Relaxed surfaces of MoB2O6 (P-1)

Miller indices refer to the conventional cell with roughly a = 14.1 Å, b = 4.3 Å, c = 7.6 Å, alpha = 90.1°, beta = 104.8°, gamma = 90.1°. A slab's termination, or an adsorbate's site, needn't be the most stable one. Unless it was free, the lattice is the bulk crystal's, which may come from another functional.

A (10-1) slab (16 B, 8 Mo and 48 O atoms), relaxed in r2SCAN:
72
Lattice="4.3276 0 0 0.0327 14.2205 0 0 0 30.2277" pbc="T T F"
O 4.249 11.08 7.041
Mo 3.969 10.82 8.672
O 0.063 8.988 8.814
O 2.27 10.866 8.843
O 2.546 7.622 9.247
B 3.903 7.779 9.194
O 0.053 12.721 9.217
B 1.738 6.551 9.458
O 0.386 6.706 9.453
O 2.272 5.302 9.671
O 0.383 3.881 9.754
B 1.732 4.063 9.806
O 0.061 1.524 9.903
B 3.893 2.81 9.891
O 2.542 2.967 9.985
O 2.241 14.028 10.362
Mo 3.934 14.008 10.381
O 0.042 10.659 10.882
O 4.28 8.19 12.036
O 0.041 13.664 12.036
O 1.768 6.78 12.443
B 0.41 6.957 12.413
Mo 0.375 10 12.454
O 2.067 9.975 12.553
B 2.583 5.71 12.674
O 3.929 5.903 12.72
O 2.059 4.457 12.863
O 3.924 2.996 13.001
B 2.576 3.21 13.075
O 1.764 2.156 13.371
B 0.408 2.015 13.503
O 4.296 11.541 13.487
O 2.067 13.264 14.039
Mo 0.375 13.263 14.132
O 4.271 0.91 14.15
O 4.34 9.144 14.414
O 4.352 12.971 15.814
O 0.06 6.985 16.077
Mo 3.989 8.852 16.096
O 2.298 8.851 16.189
B 3.923 5.879 16.724
O 0.068 10.574 16.74
O 2.568 5.738 16.856
B 1.756 4.684 17.153
O 0.407 4.899 17.227
O 2.272 3.437 17.365
O 0.402 1.992 17.507
B 1.748 2.184 17.554
O 2.297 12.14 17.675
B 3.922 0.938 17.815
O 2.564 1.115 17.785
Mo 3.989 12.115 17.774
O 4.323 8.451 18.192
O 0.085 13.925 18.192
O 4.322 11.456 19.346
Mo 0.43 8.107 19.847
O 2.123 8.087 19.866
O 1.79 4.927 20.242
B 0.438 5.085 20.337
O 4.271 6.371 20.324
B 2.599 3.832 20.422
O 3.949 4.014 20.474
O 2.06 2.592 20.556
O 3.946 1.188 20.775
B 2.593 1.343 20.77
B 0.429 0.116 21.034
O 1.786 0.272 20.98
O 4.312 9.394 21.011
O 2.094 11.249 21.384
O 4.301 13.127 21.414
Mo 0.395 11.295 21.556
O 0.116 11.035 23.187

A (10-1) slab (24 B, 12 Mo and 72 O atoms), relaxed in r2SCAN:
108
Lattice="4.3276 0 0 0.0327 14.2205 0 0 0 37.5043" pbc="T T F"
O 4.218 11.147 7.067
Mo 3.936 10.886 8.697
O 0.026 9.054 8.84
O 2.237 10.935 8.867
B 3.869 7.843 9.222
O 4.342 12.798 9.234
O 2.512 7.687 9.281
B 1.704 6.619 9.502
O 0.352 6.769 9.471
O 2.238 5.376 9.752
O 0.022 1.6 9.944
O 0.347 3.961 9.893
B 1.698 4.14 9.915
B 3.857 2.887 9.986
O 2.506 3.044 10.095
O 2.205 14.098 10.389
Mo 3.898 14.077 10.404
O 4.343 10.733 10.898
O 4.255 8.258 12.038
O 4.335 13.721 12.057
O 1.74 6.875 12.532
B 0.382 7.047 12.49
Mo 0.356 10.065 12.466
O 2.047 10.044 12.56
B 2.555 5.813 12.791
O 3.9 6.013 12.857
O 2.032 4.561 12.978
O 3.9 3.111 13.143
B 2.552 3.32 13.216
O 1.74 2.27 13.531
O 4.273 11.603 13.507
B 0.383 2.115 13.615
O 2.044 13.329 14.044
Mo 0.353 13.324 14.138
O 4.239 0.964 14.172
O 4.333 9.2 14.412
O 4.335 13.027 15.826
O 0.107 7.038 16.07
Mo 3.993 8.88 16.097
O 2.304 8.875 16.186
O 2.6 5.605 16.283
B 3.957 5.782 16.307
O 0.441 4.701 16.503
B 1.792 4.548 16.585
O 0.083 10.622 16.72
O 2.321 3.338 16.943
O 0.441 1.954 17.34
B 1.79 2.13 17.303
B 3.958 0.927 17.716
O 2.6 1.088 17.651
Mo 3.998 12.147 17.749
O 2.308 12.171 17.667
O 4.34 8.514 18.172
O 0.113 13.947 18.202
O 4.242 6.06 19.303
O 4.342 11.493 19.333
B 0.364 4.858 19.789
O 2.046 7.835 19.837
Mo 0.357 7.859 19.755
O 1.722 4.698 19.854
B 2.532 3.656 20.202
O 3.881 3.832 20.164
O 2.001 2.448 20.561
O 4.271 9.385 20.784
B 2.53 1.238 20.919
O 3.881 1.085 21.001
B 0.365 0.004 21.198
O 1.722 0.181 21.221
O 2.051 11.132 21.318
Mo 0.362 11.127 21.407
O 4.247 12.969 21.434
O 0.019 6.979 21.678
O 4.35 10.807 23.092
O 0.082 4.822 23.333
Mo 4.001 6.682 23.366
O 2.311 6.677 23.46
B 3.939 3.671 23.889
O 2.582 3.516 23.973
O 0.081 8.403 23.998
B 1.77 2.466 24.289
O 0.421 2.675 24.362
O 2.29 1.225 24.526
O 0.454 13.994 24.648
B 1.8 14.193 24.713
O 2.308 9.962 24.945
Mo 3.999 9.941 25.038
B 3.973 12.959 25.014
O 2.615 13.131 24.973
O 0.019 6.286 25.448
O 0.1 11.748 25.467
O 4.339 9.273 26.606
Mo 0.456 5.929 27.1
O 2.15 5.908 27.116
O 1.816 2.742 27.409
B 0.465 2.899 27.519
B 2.624 1.646 27.589
O 3.975 1.825 27.612
O 4.3 4.186 27.561
O 2.084 0.41 27.752
O 4.002 13.237 28.033
B 2.65 13.388 28.002
O 1.843 12.319 28.223
O 4.34 7.209 28.27
B 0.486 12.163 28.283
O 2.118 9.072 28.637
O 4.329 10.952 28.665
Mo 0.418 9.12 28.807
O 0.136 8.86 30.437

A (010) slab (24 B, 12 Mo and 72 O atoms), relaxed in r2SCAN with the first 43 atoms held:
108
Lattice="7.576 0 0 3.958 13.6586 0 0 0 27.8777" pbc="T T F"
O 5.444 1.722 11.618
O 9.859 11.812 11.626
O 7.517 6.751 11.656
O 6.321 4.722 11.932
B 3.339 5.808 11.852
B 4.599 7.988 11.85
O 8.762 8.753 11.932
O 3.242 5.673 13.203
O 4.623 8.175 13.2
Mo 5.361 1.727 13.307
B 6.221 4.586 13.29
B 8.789 8.918 13.29
Mo 9.94 11.792 13.315
O 2.114 3.583 13.529
O 7.441 2.048 13.644
O 6.106 10.043 13.558
O 7.855 12.088 13.648
O 5.582 13.648 13.569
O 3.657 1.535 13.654
O 5.406 3.58 13.744
O 4.071 11.575 13.658
O 9.888 13.634 13.733
O 9.398 10.04 13.773
Mo 1.572 1.831 13.987
B 2.723 4.705 14.012
B 5.291 9.038 14.012
Mo 6.151 11.897 13.995
O 6.889 5.448 14.102
O 8.27 7.95 14.099
O 2.75 4.87 15.37
O 5.191 8.902 15.37
B 6.913 5.636 15.452
B 8.173 7.815 15.45
O 3.995 6.872 15.646
O 1.653 1.811 15.676
O 6.068 11.901 15.684
O 5.439 1.713 15.945
O 7.512 6.742 15.984
O 9.853 11.804 15.954
B 3.333 5.799 16.18
B 4.593 7.979 16.178
O 6.316 4.713 16.26
O 8.757 8.744 16.26
O 5.501 1.63 7.23
O 9.81 11.766 7.336
Mo 5.426 1.698 8.891
Mo 9.802 11.752 9.001
O 4.039 4.964 9.095
O 5.636 10.03 9.058
O 3.673 1.751 9.215
O 7.582 1.766 9.162
O 2.008 3.635 9.238
O 3.661 8.573 9.178
O 5.791 13.594 9.234
O 5.839 3.495 9.333
O 7.716 11.805 9.251
B 5.358 4.757 9.43
O 9.379 9.951 9.441
O 3.942 11.761 9.414
B 9.91 8.704 9.531
O 9.615 13.603 9.452
Mo 1.667 1.813 9.681
B 4.787 9.154 9.703
Mo 6.024 11.804 9.707
B 2.932 4.519 9.76
O 6.207 5.769 9.858
O 9.093 7.642 9.946
O 5.127 8.912 11.013
O 2.71 4.9 11.055
B 6.734 5.756 11.121
B 8.403 7.688 11.142
O 4.018 6.865 11.328
O 1.662 1.794 11.372
O 6.018 11.798 11.397
O 3.324 5.641 17.539
O 4.523 8.185 17.52
Mo 5.377 1.726 17.624
B 6.312 4.545 17.617
B 8.799 8.891 17.624
Mo 9.836 11.804 17.637
O 1.655 0.012 17.873
O 3.673 1.612 18.036
O 7.439 2.022 17.969
O 7.811 12.012 18.035
O 5.481 3.561 18.1
O 9.37 10.034 18.119
O 3.945 11.699 18.101
O 2.136 3.655 18.156
O 5.838 10.064 18.2
O 9.773 13.646 18.172
Mo 1.582 1.852 18.381
O 7.066 5.341 18.419
O 8.321 7.919 18.445
B 4.832 9.17 18.429
Mo 6.078 11.947 18.435
B 2.996 4.672 18.466
O 4.074 9.165 19.571
O 3.51 4.816 19.726
B 6.873 5.702 19.733
B 8.628 7.448 19.692
O 1.578 1.696 20.037
B 3.511 7.994 20.037
B 4.528 5.646 20.144
O 6.043 12.114 20.089
O 7.768 6.564 20.3
O 4.397 6.99 20.279
O 9.768 7.826 20.332
O 5.792 5.178 20.399

A (100) slab (8 B, 4 Mo and 24 O atoms), relaxed in r2SCAN:
36
Lattice="4.3276 0 0 -0.0096 7.576 0 0 0 28.1092" pbc="T T F"
O 0.533 1.314 8.229
O 2.074 3.109 8.171
B 1.79 1.815 8.48
O 3.909 4.499 8.643
B 2.56 4.272 8.679
O 2.686 0.984 9.059
O 1.75 5.218 9.229
B 3.985 1.36 9.256
B 0.399 5.264 9.417
O 4.271 6.093 10.416
O 0.064 1.862 10.467
O 4.29 4.084 12.009
O 2.255 2.291 12.232
Mo 3.946 2.372 12.235
O 2.025 6.075 12.285
Mo 0.335 6.162 12.266
O 4.317 0.286 12.468
O 4.245 5.621 14.048
O 0.017 2.295 14.062
O 4.282 0.054 15.641
O 2.238 1.841 15.824
Mo 3.927 1.754 15.843
Mo 0.316 5.544 15.875
O 2.007 5.625 15.877
O 4.3 3.832 16.1
O 4.198 6.054 17.643
O 4.319 1.823 17.693
B 3.863 2.652 18.692
O 2.512 2.698 18.88
B 0.277 6.556 18.853
O 1.576 6.932 19.05
B 1.702 3.644 19.43
O 0.353 3.417 19.466
B 2.472 6.101 19.629
O 2.188 4.807 19.938
O 3.729 6.602 19.88

A (20-1) slab (16 B, 8 Mo and 48 O atoms), relaxed in r2SCAN:
72
Lattice="4.3276 0 0 0.0423 17.8771 0 0 0 29.1739" pbc="T T F"
O 4.217 1.289 7.375
O 2.592 15.114 7.429
O 0.432 14.177 7.491
B 3.939 15.255 7.631
B 1.768 14.088 7.769
O 0.089 16.485 7.972
O 2.236 12.968 8.395
Mo 3.954 0.292 8.693
O 2.254 0.244 8.877
B 2.524 12.54 9.651
O 3.78 12.06 9.943
O 0.055 1.71 10.064
B 0.336 12.966 10.409
O 4.29 14.285 10.55
O 0.06 16.999 10.605
O 1.623 12.576 10.663
Mo 3.942 2.346 11.679
O 2.249 2.377 11.673
Mo 0.389 15.723 11.732
O 2.082 15.648 11.804
O 0.103 4.122 11.999
B 3.932 5.303 12.494
O 2.578 5.417 12.629
O 0.417 6.343 12.81
B 1.766 6.476 12.944
O 0.049 1.302 13.007
O 4.353 14.062 13.103
O 4.294 16.623 13.338
O 2.303 7.652 13.377
O 0.084 11.371 13.619
B 1.784 8.865 13.746
B 3.948 10.107 13.832
O 0.435 9.011 13.915
O 2.597 9.931 13.957
Mo 4.009 13.028 14.46
O 2.319 12.993 14.554
O 2.083 17.873 14.62
Mo 0.393 17.838 14.714
O 1.764 3.058 15.217
B 0.412 2.882 15.342
O 3.925 3.978 15.259
B 2.577 4.124 15.428
O 4.276 1.618 15.554
O 2.058 5.338 15.797
O 0.109 14.243 15.835
O 0.05 16.804 16.07
B 2.594 6.513 16.23
O 4.311 11.687 16.167
O 3.943 6.646 16.364
O 1.783 7.572 16.545
B 0.429 7.686 16.679
O 4.258 8.867 17.174
Mo 4.014 15.143 17.442
O 2.32 15.218 17.37
Mo 0.419 10.643 17.495
O 2.112 10.612 17.501
O 2.737 0.413 18.511
O 4.342 13.868 18.569
O 0.112 16.581 18.624
B 4.025 0.023 18.765
O 4.305 11.28 19.11
O 0.58 0.929 19.231
B 1.836 0.449 19.522
O 2.106 12.745 20.297
Mo 0.406 12.697 20.481
O 2.125 0.021 20.779
O 4.314 14.382 21.202
B 2.634 16.779 21.405
B 0.464 15.611 21.543
O 1.811 15.753 21.745
O 3.971 16.689 21.683
O 0.143 11.701 21.799

A (001) slab (16 B, 8 Mo and 48 O atoms), relaxed in r2SCAN with the first 40 atoms held:
72
Lattice="4.3276 0 0 0.0231 14.1296 0 0 0 31.3565" pbc="T T F"
B 3.972 11.276 11.895
O 1.717 6.837 12.008
O 2.614 11.172 12.025
B 0.359 6.733 12.138
O 4.33 14.041 12.425
B 1.804 10.435 12.837
O 0.455 10.612 12.764
O 4.229 5.971 13.183
O 4.234 2.352 13.599
O 2.025 4.161 13.624
Mo 0.335 4.19 13.701
O 2.333 9.518 13.7
Mo 0.321 0.557 14.021
O 2.009 0.595 14.097
B 1.796 8.651 14.613
O 0.445 8.547 14.739
O 4.209 13.133 14.993
O 4.313 4.442 15.396
O 2.603 7.901 15.417
B 3.96 7.746 15.487
O 1.719 12.049 15.94
B 0.362 12.204 15.869
O 4.313 1.378 15.96
O 0.113 6.816 16.364
O 3.877 11.402 16.618
B 2.526 11.299 16.743
O 2.29 5.225 17.26
Mo 3.978 5.262 17.336
Mo 3.964 1.63 17.656
O 2.274 1.658 17.732
O 1.989 10.432 17.656
O 0.065 3.468 17.758
O 0.093 13.978 18.174
B 2.518 9.515 18.519
O 3.867 9.337 18.593
O 4.32 5.909 18.931
B 3.963 13.216 19.219
O 1.707 8.777 19.331
O 2.605 13.112 19.348
B 0.35 8.673 19.461
O 2.645 5.653 7.858
O 0.489 6.531 8.06
B 3.963 5.495 8.16
B 1.776 6.443 8.538
O 4.276 13.454 8.543
O 0.082 4.266 8.627
O 2.108 7.1 9.673
O 0.095 1.503 10.15
O 2.246 3.227 10.053
Mo 3.943 3.211 10.097
Mo 4.004 13.659 10.183
O 2.305 13.78 10.335
O 0.115 11.951 10.806
B 2.546 7.083 10.959
O 3.878 7.295 11.196
O 0.024 4.037 11.58
O 4.275 1.782 19.776
O 0.444 12.654 20.161
B 1.776 12.866 20.398
O 4.207 7.998 20.551
O 2.017 6.17 21.021
O 4.204 4.316 21.207
Mo 0.318 6.291 21.174
Mo 0.356 2.609 21.259
O 2.053 2.593 21.303
O 2.214 12.849 21.683
O 4.217 1.554 22.729
O 0.045 6.496 22.813
B 2.546 13.506 22.818
B 0.336 0.324 23.197
O 3.833 13.418 23.296
O 1.654 0.166 23.499

A (001) slab (24 B, 12 Mo and 72 O atoms), relaxed in r2SCAN with the first 36 atoms held:
108
Lattice="4.3276 0 0 0.0231 14.1296 0 0 0 38.6799" pbc="T T F"
O 1.719 12.049 15.94
B 0.362 12.204 15.869
O 4.313 1.378 15.96
O 0.113 6.816 16.364
O 3.877 11.402 16.618
B 2.526 11.299 16.743
O 2.29 5.225 17.26
Mo 3.978 5.262 17.336
Mo 3.964 1.63 17.656
O 2.274 1.658 17.732
O 1.989 10.432 17.656
O 0.065 3.468 17.758
O 0.093 13.978 18.174
B 2.518 9.515 18.519
O 3.867 9.337 18.593
O 4.32 5.909 18.931
B 3.963 13.216 19.219
O 1.707 8.777 19.331
O 2.605 13.112 19.348
B 0.35 8.673 19.461
O 4.297 1.851 19.749
O 0.445 12.552 20.087
B 1.794 12.375 20.161
O 4.22 7.911 20.506
O 4.224 4.292 20.922
O 2.015 6.101 20.948
Mo 0.325 6.13 21.024
O 2.323 11.457 21.023
Mo 0.311 2.497 21.344
O 2 2.535 21.42
B 1.786 10.591 21.937
O 0.435 10.487 22.062
O 4.176 0.944 22.316
O 4.304 6.381 22.72
O 2.594 9.841 22.74
B 3.951 9.686 22.811
O 2.625 5.597 7.875
O 0.469 6.47 8.073
B 3.943 5.437 8.173
O 0.064 4.204 8.632
B 1.748 6.363 8.571
O 4.293 13.303 8.573
O 2.044 6.972 9.739
O 0.078 1.443 10.11
O 2.242 3.179 10.085
Mo 3.94 3.162 10.113
Mo 4.002 13.591 10.196
O 2.302 13.721 10.329
O 0.07 11.906 10.928
B 2.519 7.074 11.006
O 3.863 7.237 11.193
O 0.036 4.014 11.58
O 1.699 7.018 12.091
B 3.937 11.339 12.088
B 0.353 6.748 12.167
O 2.586 11.35 12.284
O 0.032 14.099 12.382
O 0.428 10.74 12.994
B 1.781 10.578 13.063
O 4.242 5.978 13.204
O 4.238 2.377 13.589
O 2.041 4.169 13.615
Mo 0.349 4.185 13.719
O 2.321 9.638 13.888
Mo 0.323 0.546 13.993
O 2.012 0.599 14.087
O 0.421 8.528 14.734
B 1.775 8.662 14.668
O 4.219 13.127 14.972
O 0.013 4.437 15.409
O 2.58 7.845 15.407
B 3.939 7.724 15.479
B 0.35 0.036 23.201
O 4.276 3.323 23.271
O 1.733 14.044 23.273
O 0.093 8.762 23.708
O 3.892 13.361 23.946
B 2.538 13.228 24.012
O 2.277 7.16 24.593
Mo 3.967 7.213 24.686
O 1.991 12.251 24.792
Mo 3.94 3.574 24.961
O 2.248 3.59 25.065
O 0.052 5.382 25.091
O 0.048 1.781 25.476
B 2.532 11.311 25.617
O 3.885 11.149 25.686
O 4.28 7.79 26.298
O 1.727 10.54 26.396
B 3.937 1.011 26.513
O 2.59 0.741 26.589
B 0.375 10.55 26.592
O 4.253 3.746 27.1
O 0.427 0.522 27.487
B 1.77 0.686 27.674
O 4.242 9.983 27.752
O 2.01 8.168 28.351
Mo 0.31 8.298 28.484
Mo 0.349 4.598 28.567
O 2.047 4.581 28.595
O 4.211 6.316 28.57
O 2.245 0.787 28.941
O 4.225 3.555 30.048
B 2.541 1.397 30.109
O 0.019 8.586 30.106
B 0.347 2.323 30.507
O 3.82 1.29 30.607
O 1.664 2.162 30.805
